Relaxed structures: KAuS3

In KAuS3, one K atom in 6 was replaced by Sr or Cs. All runs used one cell of 30 atoms, in which the atoms and the lattice relaxed.

KAuS3 (C2/c), relaxed in r2SCAN:
{"group": "C2/c", "cell": {"a": 6.405, "b": 12.033, "c": 7.219, "beta": 101.97}, "sites": [["Au", "4e", 0, 0.4253, 0.75], ["K", "4e", 0, 0.1493, 0.75], ["S", "4e", 0, 0.1866, 0.25], ["S", "8f", 0.231, 0.0838, 0.4153]]}

KAuS3 (C2/c), relaxed in PBEsol:
{"group": "C2/c", "cell": {"a": 6.276, "b": 11.823, "c": 7.104, "beta": 104.24}, "sites": [["Au", "4e", 0, 0.4309, 0.75], ["K", "4e", 0, 0.1506, 0.75], ["S", "4e", 0, 0.1873, 0.25], ["S", "8f", 0.2405, 0.0818, 0.4254]]}

KAuS3 (C2/c), relaxed in r2SCAN+D4:
{"group": "C2/c", "cell": {"a": 6.359, "b": 11.85, "c": 7.132, "beta": 102.91}, "sites": [["Au", "4e", 0, 0.426, 0.75], ["K", "4e", 0, 0.1498, 0.75], ["S", "4e", 0, 0.1896, 0.25], ["S", "8f", 0.2337, 0.0847, 0.4194]]}

KAuS3 (C2/c), relaxed in HISS:
{"group": "C2/c", "cell": {"a": 6.398, "b": 12.329, "c": 7.4, "beta": 100.21}, "sites": [["Au", "4e", 0, 0.4188, 0.75], ["K", "4e", 0, 0.1411, 0.75], ["S", "4e", 0, 0.1869, 0.25], ["S", "8f", 0.2221, 0.0877, 0.4054]]}

Sr substituting for K in KAuS3 (C2/c), 1 in 6, relaxed in r2SCAN:
30
Lattice="-1.8998 -5.7805 -7.2456 -1.8998 5.7805 -7.2456 7.9275 0 -6.7765" pbc="T T T"
S 2.065 -1.001 -17.26
Au 0.097 -0.68 -16.136
S 3.144 -2.289 -16.014
K 3.334 1.833 -15.801
S -1.831 -0.577 -14.922
S 4.345 -1.105 -14.754
S 1.221 0.904 -13.614
S 4.438 -4.922 -13.49
Au -0.849 0.77 -12.628
K 5.872 3.982 -12.459
S 5.731 -3.671 -12.38
K 2.408 -1.806 -12.406
S 2.408 2.149 -12.406
Au 5.665 0.77 -12.184
S -2.886 0.986 -11.564
S 3.595 0.904 -11.198
S 0.471 -1.105 -10.058
S 6.647 -0.577 -9.89
Sr -1.556 -4.29 -9.018
Au -1.556 -1.023 -9.018
K 1.482 1.833 -9.011
S -1.556 4.185 -9.018
S 1.672 -2.289 -8.798
Au 4.719 -0.68 -8.676
S 2.751 -1.001 -7.552
S -0.226 0.986 -6.472
Au 4.308 0.763 -5.161
S 0.985 2.11 -5.187
K 0.844 -1.799 -5.108
S 2.277 0.858 -4.076

Sr substituting for K in KAuS3 (C2/c), 1 in 6, relaxed in PBEsol:
30
Lattice="-1.7966 -5.6303 -7.0806 -1.7966 5.6303 -7.0806 7.8355 0 -6.7109" pbc="T T T"
S 2.024 -0.863 -16.923
Au 0.065 -0.56 -15.793
S 3.197 -2.104 -15.659
K 3.252 1.82 -15.602
S -1.904 -0.582 -14.625
S 4.431 -0.905 -14.391
S 4.413 -4.851 -13.393
S 1.271 0.774 -13.43
Au -0.722 0.601 -12.331
S 5.748 -3.624 -12.215
K 2.475 -1.843 -12.175
S 2.475 1.999 -12.175
K 5.707 3.806 -12.157
Au 5.671 0.601 -12.02
S -2.713 0.858 -11.24
S 3.678 0.774 -10.92
S 0.518 -0.905 -9.96
S 6.854 -0.582 -9.726
Sr -1.443 -3.896 -8.82
Au -1.443 -0.753 -8.82
S -1.443 3.864 -8.82
S 1.752 -2.104 -8.692
K 1.697 1.82 -8.749
Au 4.884 -0.56 -8.558
S 2.925 -0.863 -7.428
S -0.173 0.858 -6.4
K 1.038 -1.824 -5.113
Au 4.271 0.627 -5.095
S 0.998 2.007 -5.055
S 2.333 0.779 -3.878

Sr substituting for K in KAuS3 (C2/c), 1 in 6, relaxed in HSE06:
30
Lattice="-2.0839 -6.0475 -7.7208 -2.0839 6.0475 -7.7208 7.724 0 -6.9661" pbc="T T T"
S 1.679 -1.322 -18.206
Au -0.287 -0.85 -17.126
S 2.728 -2.503 -16.869
K 2.614 1.669 -16.859
S -2.232 -0.505 -15.999
S 3.839 -1.226 -15.662
S 0.914 0.843 -14.289
S 4.053 -5.072 -14.225
Au -1.25 0.973 -13.547
S 5.333 -3.711 -13.298
K 5.472 4.288 -13.255
K 2.074 -1.836 -13.071
S 2.074 2.08 -13.071
Au 5.398 0.973 -12.596
S -3.337 1.34 -12.641
S 3.235 0.843 -11.853
S 0.309 -1.226 -10.48
S 6.381 -0.505 -10.143
Sr -1.788 -4.491 -9.588
Au -1.788 -1.188 -9.588
S -1.788 4.568 -9.588
S 1.421 -2.503 -9.274
K 1.535 1.669 -9.284
Au 4.436 -0.85 -9.016
S 2.47 -1.322 -7.937
S -0.238 1.34 -6.535
Au 4.158 0.927 -5.35
K 0.761 -1.76 -5.167
S 0.9 2.336 -5.123
S 2.179 0.976 -4.197

Cs substituting for K in KAuS3 (C2/c), 1 in 6, relaxed in r2SCAN:
30
Lattice="-1.5199 -6.1582 -7.0869 -1.5199 6.1582 -7.0869 8.0691 0 -7.0898" pbc="T T T"
S 2.532 -0.995 -17.08
K 3.791 1.824 -16.018
S 3.788 -2.184 -15.888
Au 0.544 -1.003 -15.928
S 5.008 -0.916 -14.745
S 4.888 -5.162 -13.561
S 1.733 1.106 -13.609
Au -0.25 0.957 -12.461
S 6.097 -3.92 -12.378
K 2.934 -1.759 -12.404
S 2.934 2.336 -12.404
K 6.04 4.329 -12.409
Au 6.118 0.957 -12.346
S -2.216 0.987 -11.277
S 4.134 1.106 -11.199
S 7.279 -1.254 -10.056
S 0.86 -0.916 -10.062
Cs -1.101 -4.237 -8.859
S 2.08 -2.184 -8.919
Au 5.324 -1.003 -8.88
Au -1.101 -0.767 -8.859
S -1.101 3.679 -8.859
K 2.077 1.824 -8.789
S 3.336 -0.995 -7.727
S 0.109 4.904 -7.665
S 0.014 0.987 -6.441
K 1.347 -1.83 -5.312
Au 4.454 0.896 -5.317
S 1.29 2.238 -5.343
S 2.499 0.996 -4.16

Cs substituting for K in KAuS3 (C2/c), 1 in 6, relaxed in PBEsol:
30
Lattice="-1.3543 -6.0383 -6.8626 -1.3543 6.0383 -6.8626 8.0481 0 -7.0496" pbc="T T T"
S 2.778 -0.972 -16.755
K 3.977 1.802 -15.642
S 4.023 -2.168 -15.538
Au 0.848 -0.911 -15.522
S 5.229 -0.883 -14.379
S 5.003 -5.072 -13.371
S 1.901 1.017 -13.32
S 6.201 -3.809 -12.174
K 6.191 4.239 -12.203
K 3.115 -1.768 -12.119
Au -0.027 0.871 -12.098
Au 6.257 0.871 -12.139
S 3.115 2.258 -12.119
S 4.328 1.017 -10.917
S -1.94 0.976 -10.849
S 7.272 -1.173 -9.973
S 1 -0.883 -9.858
S 2.207 -2.168 -8.699
Au 5.381 -0.911 -8.715
Cs -0.909 -4.138 -8.594
Au -0.909 -0.701 -8.594
K 2.252 1.802 -8.595
S -0.909 3.628 -8.594
S 3.452 -0.972 -7.483
S 0.312 4.865 -7.402
S 0.122 0.976 -6.339
Au 4.469 0.814 -5.256
K 1.393 -1.8 -5.172
S 1.383 2.229 -5.201
S 2.58 0.966 -4.004

Cs substituting for K in KAuS3 (C2/c), 1 in 6, relaxed in HISS:
30
Lattice="-1.6328 -6.3018 -7.3438 -1.6328 6.3018 -7.3438 7.9527 0 -7.1934" pbc="T T T"
S 2.311 -1.051 -17.494
K 3.585 1.785 -16.511
S 3.532 -2.226 -16.314
S 4.733 -0.966 -15.208
S 1.593 1.226 -13.975
S 4.729 -5.278 -13.842
Au -0.412 1.042 -12.89
K 2.734 -1.643 -12.764
S 2.734 2.444 -12.764
S 5.93 -4.057 -12.693
K 5.833 4.501 -12.699
Au 5.88 1.042 -12.638
S -2.404 1.004 -11.77
S 3.876 1.226 -11.553
S 0.735 -0.966 -10.32
S 7.173 -1.323 -10.203
Cs -1.242 -4.402 -9.167
S 1.937 -2.226 -9.214
Au -1.242 -0.861 -9.167
S -1.242 3.767 -9.167
Au 5.18 -1.098 -9.106
Au 1.922 5.203 -9.078
K 1.883 1.785 -9.017
S 3.158 -1.051 -8.034
S -0.072 4.978 -7.981
S -0.08 1.004 -6.564
K 1.268 -1.801 -5.485
S 1.171 2.245 -5.491
Au 4.367 0.974 -5.42
S 2.372 1.024 -4.342

Cs substituting for K in KAuS3 (C2/c), 1 in 6, relaxed in HSE06:
30
Lattice="-1.7263 -6.3656 -7.5148 -1.7263 6.3656 -7.5148 7.9459 0 -7.2565" pbc="T T T"
S 2.157 -1.058 -17.801
K 3.46 1.794 -16.827
S 3.387 -2.235 -16.605
S 4.602 -0.968 -15.491
S 1.476 1.263 -14.23
S 4.641 -5.32 -14.043
Au -0.543 1.064 -13.163
K 2.621 -1.623 -13
S 2.621 2.485 -13
S 5.859 -4.115 -12.866
K 5.723 4.55 -12.91
Au 5.785 1.064 -12.837
S -2.551 0.983 -12.064
S 3.766 1.263 -11.77
S 0.641 -0.968 -10.509
S 7.141 -1.357 -10.315
Cs -1.352 -4.457 -9.372
S 1.855 -2.235 -9.396
Au -1.352 -0.877 -9.372
S -1.352 3.794 -9.372
Au 5.127 -1.134 -9.243
K 1.782 1.794 -9.174
Au 1.842 5.232 -9.243
S 3.085 -1.058 -8.199
S -0.173 5.008 -8.17
S -0.153 0.983 -6.68
K 1.245 -1.816 -5.576
S 1.11 2.25 -5.62
Au 4.347 1.013 -5.485
S 2.327 1.046 -4.443
